Relaxed structures: Ge0.9375Sn0.0625/GaAs0.875Sb0.125 on GaAs(110)

Each layer is strained to the substrate's lattice, and an alloy is one quasirandom cell.

A superlattice of the two layers (As28Ga32Ge60Sb4Sn4), relaxed in r2SCAN:
128
Lattice="7.9917 0 0 0 11.302 0 0 0 32.4807" pbc="T T T"
Ge 1.974 4.297 0.991
Ge 6.022 4.299 0.995
Ge 0.019 5.715 1.042
Ge 3.981 5.66 1.039
Ge 1.982 9.876 1.009
Ge 6.017 9.874 1.006
Ge 0.007 0.026 1.052
Ge 3.998 11.233 1.152
Ge 0.019 1.519 3.021
Ge 3.983 1.511 3.017
Ge 2.009 2.929 3.002
Ge 5.987 2.906 3.018
Ge 0.021 7.127 3.018
Ge 3.983 7.122 3.018
Ge 6.004 8.483 2.991
Ge 1.996 8.564 3.075
Ge 0 5.634 4.945
Ge 0.087 0.167 5.066
Ge 3.916 0.217 5.069
Ge 2.021 4.277 5.054
Ge 5.972 4.275 5.054
Ge 3.997 5.735 5.058
Ge 2.027 10.013 5.07
Sn 5.974 9.995 5.076
Ge 0.018 1.514 7.112
Ge 3.981 1.521 7.131
Ge 1.998 2.938 7.127
Ge 5.996 2.916 7.112
Sn 0.015 7.111 7.075
Ge 3.973 7.124 7.107
Ge 2.08 8.648 7.103
Ge 5.902 8.565 7.205
Ge 0.003 0.088 9.127
Ge 3.994 0.105 9.147
Ge 3.975 5.721 9.124
Ge 2.01 4.295 9.154
Ge 5.979 4.299 9.154
Ge 0.015 5.651 9.197
Ge 2.013 9.986 9.153
Ge 5.98 9.982 9.163
Ge 0.016 1.514 11.14
Ge 3.979 1.513 11.135
Ge 0.019 7.112 11.132
Ge 3.981 7.117 11.136
Ge 5.996 8.483 11.087
Ge 2.013 2.918 11.155
Ge 5.977 2.895 11.169
Ge 2.002 8.565 11.169
Ge 7.989 5.681 13.102
Ge 0.087 0.169 13.183
Ge 3.917 0.195 13.16
Ge 2.011 4.31 13.182
Ge 5.977 4.306 13.181
Ge 3.995 5.756 13.187
Ge 2.019 10.004 13.182
Sn 5.983 9.985 13.189
Ge 3.98 1.461 15.24
Ge 1.998 2.877 15.202
Ge 5.993 2.855 15.185
Ge 2.071 8.589 15.192
Ge 0.015 1.459 15.256
Sn 0.013 7.047 15.291
Ge 3.968 7.073 15.271
Ge 5.905 8.511 15.294
Ga 3.992 0.023 17.216
Ga 3.975 5.608 17.227
Ga 0.003 11.293 17.223
As 2.019 4.15 17.293
As 5.966 4.151 17.288
Ga 0.011 5.502 17.33
As 2.016 9.878 17.281
As 5.973 9.874 17.3
Ga 5.998 8.302 19.175
As 0.015 1.347 19.287
As 3.979 1.346 19.271
Ga 5.988 2.733 19.306
Ga 2.002 2.753 19.294
As 0.015 6.943 19.281
As 3.978 6.945 19.277
Ga 1.991 8.38 19.252
Ga 3.895 11.202 21.205
Ga 0.082 0.002 21.323
As 1.978 4.192 21.297
As 6.014 4.19 21.295
Ga -0.001 5.62 21.325
Ga 3.996 5.581 21.326
As 1.964 9.763 21.286
Sb 6.011 9.767 21.291
Sb 3.986 1.336 23.341
Ga 6.083 2.827 23.33
Ga 1.922 2.852 23.347
Ga 1.997 8.395 23.345
As 0.022 1.355 23.365
As 0.014 6.956 23.384
As 3.98 6.951 23.369
Ga 5.991 8.324 23.43
As 1.985 4.173 25.38
As 6.008 4.169 25.378
Ga 0.013 5.57 25.398
Ga 3.984 5.553 25.379
As 1.984 9.778 25.38
As 6.01 9.779 25.383
Ga 0.007 11.228 25.381
Ga 3.994 11.152 25.459
Ga 6.006 8.304 27.305
As 0.016 1.351 27.391
As 3.98 1.351 27.388
Ga 5.998 2.75 27.389
Ga 1.995 2.772 27.373
As 0.016 6.951 27.391
As 3.981 6.95 27.392
Ga 1.985 8.379 27.386
Ga 3.895 11.225 29.348
As 1.986 4.167 29.4
As 6.009 4.166 29.401
Ga 0.001 5.582 29.41
Ga 3.997 5.564 29.432
As 1.973 9.773 29.402
Sb 6.002 9.776 29.407
Ga 0.082 11.298 29.429
As 0.014 7 31.439
As 0.022 1.388 31.461
Sb 3.987 1.39 31.476
Ga 1.912 2.909 31.502
Ga 6.092 2.888 31.49
As 3.983 6.995 31.457
Ga 1.999 8.459 31.493
Ga 5.993 8.382 31.578
